Relaxed structures from a DFT study of Ru on Ir's site at the 1/2⟨110⟩ 60° dislocation in Ir (Fm-3m)

They can include metastable forms and reference structures, such as a clean host or a free molecule. Learned potentials proposed many of the starting structures, and made any amorphous part.

The defect in the dipole's cell (Ir629Ru), relaxed in PBEsol with the first 423 atoms held:
630
Lattice="41.2196 0 -0.6772 1.2199 26.5685 0.7014 0 0 8.1259" pbc="T T T"
Ir 29.19 1.041 -0.292
Ir 24.336 1.26 -0.314
Ir 35.643 3.057 -0.193
Ir 30.854 3.17 -0.224
Ir 26.027 3.374 -0.24
Ir 32.51 5.323 -0.163
Ir 27.737 5.492 -0.171
Ir 22.82 5.698 -0.175
Ir 40.429 3.069 -0.131
Ir 37.247 5.254 -0.142
Ir 34.148 7.5 -0.118
Ir 38.822 7.468 -0.115
Ir 29.502 7.641 -0.119
Ir 24.94 7.872 -0.109
Ir 20.484 8.04 -0.073
Ir 26.536 10.019 -0.053
Ir 16.011 7.983 0.024
Ir 21.998 10.23 -0.01
Ir 28.119 12.183 -0.007
Ir 23.564 12.403 0.025
Ir 17.475 10.246 0.074
Ir 19.005 12.484 0.07
Ir 25.146 14.57 0.064
Ir 15.953 14.682 0.139
Ir 20.551 14.695 0.09
Ir 22.118 16.889 0.12
Ir 12.946 10.178 0.213
Ir 14.444 12.432 0.158
Ir 11.351 14.57 0.23
Ir 23.715 19.074 0.159
Ir 25.382 21.24 0.206
Ir 11.497 7.925 0.259
Ir 9.859 12.287 0.304
Ir 27.056 23.379 0.269
Ir 28.732 25.497 0.338
Ir 23.893 25.694 0.313
Ir 8.376 9.992 0.387
Ir 5.27 12.09 0.448
Ir 6.76 14.384 0.36
Ir 2.274 7.549 0.544
Ir 6.922 7.704 0.468
Ir 3.773 9.811 0.503
Ir 2.463 0.949 0.604
Ir 3.997 3.19 0.607
Ir 0.762 5.301 0.563
Ir 5.506 5.436 0.586
Ir 7.292 1.122 0.678
Ir 8.803 3.365 0.669
Ir 10.305 5.602 0.677
Ir 12.145 1.304 0.775
Ir 17.028 1.386 0.948
Ir 13.699 3.519 0.879
Ir 21.9 1.357 1.022
Ir 18.641 3.585 1.041
Ir 26.766 1.15 1.052
Ir 33.252 3.097 1.143
Ir 28.447 3.265 1.122
Ir 23.597 3.489 1.104
Ir 15.245 5.711 1.092
Ir 38.034 3.048 1.187
Ir 34.88 5.274 1.2
Ir 39.614 5.263 1.228
Ir 30.131 5.398 1.186
Ir 25.317 5.599 1.183
Ir 20.22 5.746 1.175
Ir 36.484 7.469 1.239
Ir 41.159 7.496 1.235
Ir 31.819 7.558 1.235
Ir 27.206 7.746 1.238
Ir 18.258 8.008 1.315
Ir 22.705 7.995 1.259
Ir 28.818 9.905 1.289
Ir 24.265 10.141 1.319
Ir 19.733 10.259 1.379
Ir 25.842 12.299 1.363
Ir 21.284 12.469 1.398
Ir 22.851 14.649 1.43
Ir 6.988 25.452 1.382
Ir 13.752 7.978 1.495
Ir 15.216 10.219 1.49
Ir 16.726 12.467 1.462
Ir 13.652 14.636 1.533
Ir 18.251 14.704 1.465
Ir 24.428 16.827 1.468
Ir 15.171 16.891 1.512
Ir 19.802 16.921 1.481
Ir 12.038 19.034 1.535
Ir 26.037 19 1.513
Ir 16.707 19.131 1.51
Ir 21.382 19.122 1.511
Ir 8.789 21.141 1.481
Ir 13.537 21.285 1.504
Ir 18.272 21.353 1.531
Ir 10.291 23.387 1.456
Ir 15.081 23.522 1.514
Ir 11.82 25.629 1.454
Ir 12.154 12.372 1.579
Ir 9.054 14.484 1.645
Ir 10.546 16.768 1.584
Ir 7.398 18.868 1.626
Ir 23.007 21.306 1.554
Ir 24.653 23.467 1.613
Ir 19.867 23.557 1.579
Ir 16.652 25.742 1.564
Ir 21.483 25.749 1.647
Ir 9.222 7.81 1.74
Ir 10.664 10.097 1.656
Ir 7.565 12.187 1.735
Ir 26.309 25.604 1.682
Ir 6.079 9.893 1.807
Ir 1.602 3.119 1.934
Ir 3.131 5.362 1.928
Ir 4.603 7.618 1.871
Ir 4.875 1.031 1.997
Ir 6.399 3.274 1.99
Ir 7.892 5.521 1.958
Ir 9.719 1.218 2.072
Ir 11.224 3.461 2.081
Ir 14.583 1.353 2.225
Ir 19.468 1.397 2.347
Ir 16.165 3.555 2.34
Ir 12.782 5.647 2.277
Ir 29.19 1.041 2.416
Ir 24.336 1.26 2.395
Ir 21.138 3.581 2.435
Ir 35.643 3.057 2.515
Ir 30.854 3.17 2.485
Ir 26.027 3.374 2.469
Ir 32.51 5.323 2.546
Ir 27.737 5.492 2.538
Ir 17.706 5.741 2.507
Ir 22.82 5.698 2.534
Ir 40.429 3.069 2.577
Ir 37.247 5.254 2.567
Ir 34.148 7.5 2.59
Ir 38.822 7.468 2.594
Ir 29.502 7.641 2.589
Ir 24.94 7.872 2.6
Ir 20.484 8.04 2.636
Ir 16.011 7.983 2.732
Ir 26.536 10.019 2.656
Ir 21.998 10.23 2.698
Ir 28.119 12.183 2.702
Ir 23.564 12.403 2.733
Ir 4.559 25.355 2.693
Ir 17.475 10.246 2.783
Ir 19.005 12.484 2.778
Ir 25.146 14.57 2.772
Ir 15.953 14.682 2.848
Ir 20.551 14.695 2.799
Ir 17.486 16.921 2.847
Ir 22.118 16.889 2.828
Ir 11.166 21.22 2.848
Ir 7.888 23.301 2.78
Ir 12.688 23.464 2.837
Ir 9.407 25.544 2.772
Ir 12.946 10.178 2.922
Ir 14.444 12.432 2.867
Ir 11.351 14.57 2.938
Ir 12.857 16.839 2.896
Ir 9.711 18.96 2.923
Ir 14.371 19.093 2.871
Ir 19.045 19.142 2.863
Ir 23.715 19.074 2.867
Ir 25.382 21.24 2.915
Ir 15.905 21.333 2.87
Ir 20.639 21.343 2.898
Ir 17.475 23.554 2.904
Ir 14.233 25.7 2.857
Ir 11.497 7.925 2.968
Ir 9.859 12.287 3.013
Ir 8.244 16.68 2.993
Ir 27.056 23.379 2.977
Ir 22.258 23.529 2.953
Ir 28.732 25.497 3.046
Ir 23.893 25.694 3.022
Ir 19.07 25.762 2.969
Ir 8.376 9.992 3.096
Ir 6.76 14.384 3.069
Ir 6.922 7.704 3.177
Ir 3.773 9.811 3.212
Ir 5.27 12.09 3.156
Ir 2.463 0.949 3.312
Ir 3.997 3.19 3.316
Ir 0.762 5.301 3.272
Ir 5.506 5.436 3.295
Ir 2.274 7.549 3.253
Ir 7.292 1.122 3.386
Ir 8.803 3.365 3.377
Ir 10.305 5.602 3.386
Ir 12.145 1.304 3.484
Ir 13.699 3.519 3.587
Ir 17.028 1.386 3.657
Ir 21.9 1.357 3.731
Ir 18.641 3.585 3.749
Ir 26.766 1.15 3.761
Ir 28.447 3.265 3.831
Ir 23.597 3.489 3.813
Ir 15.245 5.711 3.801
Ir 38.034 3.048 3.895
Ir 33.252 3.097 3.852
Ir 34.88 5.274 3.908
Ir 39.614 5.263 3.937
Ir 30.131 5.398 3.894
Ir 25.317 5.599 3.892
Ir 20.22 5.746 3.883
Ir 36.484 7.469 3.947
Ir 41.159 7.496 3.944
Ir 31.819 7.558 3.943
Ir 27.206 7.746 3.947
Ir 18.258 8.008 4.023
Ir 22.705 7.995 3.968
Ir 28.818 9.905 3.998
Ir 24.265 10.141 4.028
Ir 19.733 10.259 4.088
Ir 25.842 12.299 4.071
Ir 21.284 12.469 4.106
Ir 22.851 14.649 4.139
Ir 6.988 25.452 4.091
Ir 13.752 7.978 4.203
Ir 15.216 10.219 4.199
Ir 16.726 12.467 4.17
Ir 13.652 14.636 4.241
Ir 18.251 14.704 4.174
Ir 24.428 16.827 4.177
Ir 15.171 16.891 4.221
Ir 19.802 16.921 4.19
Ir 12.038 19.034 4.244
Ir 26.037 19 4.222
Ir 16.707 19.132 4.218
Ir 21.382 19.122 4.219
Ir 8.789 21.141 4.19
Ir 13.537 21.285 4.213
Ir 18.272 21.353 4.239
Ir 10.291 23.387 4.164
Ir 15.081 23.522 4.222
Ir 11.82 25.629 4.163
Ir 12.154 12.372 4.288
Ir 10.546 16.768 4.292
Ir 7.398 18.868 4.335
Ir 23.007 21.306 4.263
Ir 24.653 23.467 4.322
Ir 19.867 23.557 4.287
Ir 16.652 25.742 4.273
Ir 9.222 7.81 4.449
Ir 10.664 10.097 4.365
Ir 7.565 12.187 4.444
Ir 9.054 14.484 4.353
Ir 26.309 25.604 4.39
Ir 21.483 25.749 4.355
Ir 6.079 9.893 4.516
Ir 1.602 3.119 4.642
Ir 3.131 5.362 4.637
Ir 4.603 7.618 4.579
Ir 4.875 1.031 4.705
Ir 6.399 3.274 4.699
Ir 7.892 5.521 4.667
Ir 9.719 1.218 4.78
Ir 11.224 3.461 4.79
Ir 14.583 1.353 4.933
Ir 16.165 3.555 5.048
Ir 12.782 5.647 4.985
Ir 29.19 1.041 5.125
Ir 24.336 1.26 5.103
Ir 19.468 1.397 5.056
Ir 21.138 3.581 5.144
Ir 35.643 3.057 5.224
Ir 30.854 3.17 5.194
Ir 26.027 3.374 5.178
Ir 27.737 5.492 5.246
Ir 17.706 5.741 5.216
Ir 22.82 5.698 5.243
Ir 40.429 3.069 5.286
Ir 32.51 5.323 5.254
Ir 37.247 5.254 5.275
Ir 34.148 7.5 5.299
Ir 38.822 7.468 5.302
Ir 29.502 7.641 5.298
Ir 24.94 7.872 5.308
Ir 20.484 8.04 5.344
Ir 16.011 7.983 5.441
Ir 26.536 10.019 5.365
Ir 21.998 10.23 5.407
Ir 28.119 12.183 5.411
Ir 23.564 12.403 5.442
Ir 4.559 25.355 5.402
Ir 17.475 10.246 5.492
Ir 19.005 12.484 5.487
Ir 25.146 14.57 5.481
Ir 20.551 14.695 5.508
Ir 22.118 16.889 5.537
Ir 7.888 23.301 5.489
Ir 12.688 23.464 5.546
Ir 9.407 25.544 5.481
Ir 12.946 10.178 5.63
Ir 14.444 12.432 5.576
Ir 11.351 14.57 5.647
Ir 15.953 14.682 5.556
Ir 12.857 16.839 5.605
Ir 17.486 16.921 5.556
Ir 9.711 18.96 5.631
Ir 14.371 19.093 5.58
Ir 19.045 19.142 5.572
Ir 23.715 19.074 5.576
Ir 11.166 21.22 5.557
Ir 25.382 21.24 5.623
Ir 15.905 21.333 5.579
Ir 20.639 21.343 5.607
Ir 17.475 23.554 5.613
Ir 14.233 25.7 5.565
Ir 11.497 7.925 5.676
Ir 9.859 12.287 5.722
Ir 8.244 16.68 5.702
Ir 27.056 23.379 5.686
Ir 22.258 23.529 5.662
Ir 23.893 25.694 5.73
Ir 19.07 25.762 5.678
Ir 8.376 9.992 5.804
Ir 6.76 14.384 5.778
Ir 28.732 25.497 5.755
Ir 6.922 7.704 5.885
Ir 3.773 9.811 5.921
Ir 5.27 12.09 5.865
Ir 2.463 0.949 6.021
Ir 3.997 3.19 6.024
Ir 0.762 5.301 5.981
Ir 5.506 5.436 6.003
Ir 2.274 7.549 5.961
Ir 7.292 1.122 6.095
Ir 8.803 3.365 6.086
Ir 10.305 5.602 6.094
Ir 12.145 1.304 6.192
Ir 13.699 3.519 6.296
Ir 17.028 1.386 6.366
Ir 21.9 1.357 6.439
Ir 26.766 1.15 6.47
Ir 28.447 3.265 6.539
Ir 23.597 3.489 6.521
Ir 18.641 3.585 6.458
Ir 15.245 5.711 6.509
Ir 38.034 3.048 6.604
Ir 33.252 3.097 6.561
Ir 34.88 5.274 6.617
Ir 39.614 5.263 6.645
Ir 30.131 5.398 6.603
Ir 25.317 5.599 6.6
Ir 20.22 5.746 6.592
Ir 36.484 7.469 6.656
Ir 41.159 7.496 6.652
Ir 31.819 7.558 6.652
Ir 27.206 7.746 6.655
Ir 18.258 8.008 6.732
Ir 22.705 7.995 6.677
Ir 28.818 9.905 6.707
Ir 24.265 10.141 6.737
Ir 19.733 10.259 6.796
Ir 25.842 12.299 6.78
Ir 21.284 12.469 6.815
Ir 22.851 14.649 6.848
Ir 6.988 25.452 6.799
Ir 13.752 7.978 6.912
Ir 15.216 10.219 6.908
Ir 16.726 12.467 6.879
Ir 18.251 14.704 6.882
Ir 24.428 16.827 6.886
Ir 15.171 16.891 6.929
Ir 19.802 16.921 6.899
Ir 26.037 19 6.931
Ir 16.707 19.132 6.927
Ir 21.382 19.122 6.928
Ir 8.789 21.141 6.899
Ir 13.537 21.285 6.922
Ir 18.272 21.353 6.948
Ir 10.291 23.387 6.873
Ir 15.081 23.522 6.931
Ir 11.82 25.629 6.871
Ir 12.154 12.372 6.997
Ir 13.652 14.636 6.95
Ir 10.546 16.768 7.001
Ir 7.398 18.868 7.043
Ir 12.038 19.034 6.952
Ir 23.007 21.306 6.971
Ir 24.653 23.467 7.03
Ir 19.867 23.557 6.996
Ir 16.652 25.742 6.982
Ir 10.664 10.097 7.074
Ir 9.054 14.484 7.062
Ir 26.309 25.604 7.099
Ir 21.483 25.749 7.064
Ir 9.222 7.81 7.158
Ir 6.079 9.893 7.224
Ir 7.565 12.187 7.153
Ir 3.131 5.362 7.346
Ir 4.603 7.618 7.288
Ir 4.875 1.031 7.414
Ir 1.602 3.119 7.351
Ir 6.399 3.274 7.407
Ir 7.892 5.521 7.376
Ir 9.719 1.218 7.489
Ir 11.224 3.461 7.498
Ir 14.583 1.353 7.642
Ir 12.782 5.647 7.694
Ir 19.468 1.397 7.765
Ir 16.165 3.555 7.757
Ir 21.138 3.581 7.852
Ir 17.706 5.741 7.925
Ir 4.559 25.355 8.11
Ir 7.888 23.301 8.198
Ir 9.407 25.544 8.19
Ir 12.857 16.839 8.313
Ir 17.486 16.921 8.265
Ir 9.711 18.96 8.34
Ir 14.371 19.093 8.289
Ir 19.045 19.142 8.28
Ir 11.166 21.22 8.266
Ir 15.905 21.333 8.287
Ir 20.639 21.343 8.316
Ir 12.688 23.464 8.254
Ir 17.475 23.554 8.321
Ir 14.233 25.7 8.274
Ir 8.244 16.68 8.411
Ir 22.258 23.529 8.371
Ir 19.07 25.762 8.387
Ir 34.02 0.873 -0.262
Ir 38.849 0.856 -0.191
Ir 35.735 9.694 -0.085
Ir 40.366 9.702 -0.111
Ir 31.114 9.81 -0.072
Ir 37.292 11.905 -0.064
Ir 38.822 14.138 -0.053
Ir 40.337 16.383 -0.074
Ir 41.803 18.628 -0.058
Ir 32.692 11.983 -0.032
Ir 34.263 14.154 0.003
Ir 29.709 14.35 0.037
Ir 35.826 16.368 0.03
Ir 31.287 16.508 0.081
Ir 26.727 16.74 0.108
Ir 32.859 18.649 0.141
Ru 37.296 18.588 0.095
Ir 28.34 18.902 0.157
Ir 35.262 20.864 0.213
Ir 30.179 21.048 0.21
Ir 40.242 20.881 0.268
Ir 36.843 23.017 0.341
Ir 31.901 23.157 0.285
Ir 3.663 16.477 0.444
Ir 38.467 25.216 0.426
Ir 33.597 25.279 0.364
Ir 2.17 14.212 0.516
Ir 41.78 23.074 0.462
Ir 0.67 11.954 0.553
Ir 36.432 0.846 1.119
Ir 31.609 0.942 1.074
Ir 33.421 9.738 1.276
Ir 38.05 9.683 1.259
Ir 34.992 11.926 1.309
Ir 39.589 11.916 1.265
Ir 30.4 12.072 1.334
Ir 36.545 14.129 1.333
Ir 41.101 14.163 1.255
Ir 38.079 16.371 1.332
Ir 3.974 20.984 1.348
Ir 2.133 25.277 1.273
Ir 31.985 14.238 1.375
Ir 27.431 14.466 1.405
Ir 33.555 16.403 1.413
Ir 39.535 18.623 1.392
Ir 5.482 23.21 1.391
Ir 29.013 16.631 1.451
Ir 35.085 18.57 1.471
Ir 30.617 18.783 1.506
Ir 37.78 20.85 1.579
Ir 32.643 20.938 1.565
Ir 27.77 21.152 1.564
Ir 29.472 23.273 1.631
Ir 5.949 16.578 1.71
Ir 34.347 23.047 1.656
Ir 39.318 23.041 1.737
Ir 36.029 25.217 1.744
Ir 31.161 25.385 1.703
Ir 4.465 14.287 1.794
Ir 40.91 25.242 1.844
Ir 0.049 0.886 1.905
Ir 1.461 9.748 1.895
Ir 2.971 12.011 1.86
Ir 1.383 16.412 1.886
Ir 2.837 18.653 1.85
Ir 34.021 0.872 2.447
Ir 1.477 20.936 2.418
Ir 38.849 0.855 2.517
Ir 35.734 9.694 2.624
Ir 40.366 9.704 2.598
Ir 31.114 9.809 2.636
Ir 37.291 11.905 2.645
Ir 40.335 16.382 2.634
Ir 32.692 11.983 2.676
Ir 38.823 14.133 2.657
Ir 34.265 14.158 2.711
Ir 29.709 14.35 2.745
Ir 35.821 16.355 2.737
Ir 41.801 18.628 2.651
Ir 3.047 23.113 2.668
Ir 31.287 16.509 2.79
Ir 26.727 16.74 2.816
Ir 37.305 18.579 2.785
Ir 6.396 21.055 2.809
Ir 32.859 18.651 2.851
Ir 28.34 18.902 2.866
Ir 35.228 20.872 2.924
Ir 30.179 21.048 2.919
Ir 40.239 20.882 2.977
Ir 36.835 23.016 3.049
Ir 31.9 23.158 2.994
Ir 5.104 18.755 3.079
Ir 38.464 25.214 3.134
Ir 33.597 25.278 3.072
Ir 2.17 14.212 3.225
Ir 3.663 16.477 3.153
Ir 41.78 23.073 3.171
Ir 0.67 11.954 3.262
Ir 36.432 0.846 3.828
Ir 31.61 0.941 3.783
Ir 33.421 9.737 3.985
Ir 38.05 9.683 3.968
Ir 34.992 11.926 4.017
Ir 39.59 11.915 3.974
Ir 30.401 12.073 4.043
Ir 36.545 14.128 4.043
Ir 41.102 14.163 3.963
Ir 38.079 16.359 4.049
Ir 2.132 25.277 3.981
Ir 31.986 14.239 4.084
Ir 27.431 14.466 4.114
Ir 33.556 16.404 4.123
Ir 39.54 18.622 4.108
Ir 3.977 20.984 4.057
Ir 5.483 23.21 4.099
Ir 29.014 16.632 4.16
Ir 35.087 18.573 4.183
Ir 30.617 18.784 4.215
Ir 32.644 20.94 4.275
Ir 37.773 20.854 4.288
Ir 27.772 21.152 4.273
Ir 29.472 23.274 4.339
Ir 5.95 16.578 4.419
Ir 34.345 23.049 4.366
Ir 39.316 23.041 4.446
Ir 31.16 25.386 4.412
Ir 4.465 14.287 4.503
Ir 36.028 25.217 4.454
Ir 0.049 0.886 4.613
Ir 1.461 9.748 4.604
Ir 2.971 12.012 4.569
Ir 1.382 16.411 4.595
Ir 2.836 18.654 4.559
Ir 40.909 25.241 4.553
Ir 1.48 20.937 5.127
Ir 34.021 0.872 5.156
Ir 38.849 0.855 5.226
Ir 35.734 9.694 5.332
Ir 40.366 9.704 5.307
Ir 31.114 9.809 5.345
Ir 40.335 16.382 5.344
Ir 37.292 11.904 5.354
Ir 32.693 11.983 5.385
Ir 38.823 14.133 5.363
Ir 34.265 14.159 5.421
Ir 35.822 16.357 5.448
Ir 41.804 18.628 5.358
Ir 3.048 23.114 5.377
Ir 29.709 14.35 5.454
Ir 31.288 16.509 5.499
Ir 26.727 16.74 5.525
Ir 37.301 18.59 5.525
Ir 6.396 21.055 5.518
Ir 32.86 18.65 5.556
Ir 28.34 18.902 5.574
Ir 35.225 20.871 5.631
Ir 30.179 21.048 5.628
Ir 40.241 20.881 5.685
Ir 31.9 23.158 5.703
Ir 5.104 18.755 5.786
Ir 36.836 23.014 5.756
Ir 38.464 25.214 5.843
Ir 33.597 25.277 5.783
Ir 2.17 14.212 5.933
Ir 3.663 16.477 5.862
Ir 41.78 23.073 5.879
Ir 0.67 11.954 5.971
Ir 36.432 0.846 6.537
Ir 31.609 0.941 6.492
Ir 33.421 9.738 6.693
Ir 38.05 9.683 6.677
Ir 34.992 11.926 6.726
Ir 39.589 11.916 6.683
Ir 41.101 14.163 6.672
Ir 2.132 25.277 6.69
Ir 30.4 12.072 6.751
Ir 36.545 14.129 6.753
Ir 31.985 14.238 6.792
Ir 27.431 14.466 6.823
Ir 33.556 16.403 6.832
Ir 38.077 16.373 6.765
Ir 39.536 18.627 6.825
Ir 3.975 20.985 6.765
Ir 5.483 23.21 6.808
Ir 29.013 16.631 6.869
Ir 35.086 18.573 6.897
Ir 30.617 18.784 6.923
Ir 37.785 20.846 6.999
Ir 32.643 20.938 6.985
Ir 27.77 21.152 6.981
Ir 29.472 23.273 7.048
Ir 5.949 16.578 7.127
Ir 34.35 23.044 7.078
Ir 31.161 25.385 7.12
Ir 4.465 14.287 7.211
Ir 39.319 23.042 7.155
Ir 36.029 25.216 7.162
Ir 0.05 0.886 7.322
Ir 1.461 9.748 7.312
Ir 2.971 12.012 7.277
Ir 1.383 16.412 7.304
Ir 2.837 18.653 7.268
Ir 40.91 25.242 7.261
Ir 1.479 20.936 7.835
Ir 3.047 23.114 8.085
Ir 6.396 21.055 8.226
Ir 5.104 18.755 8.496
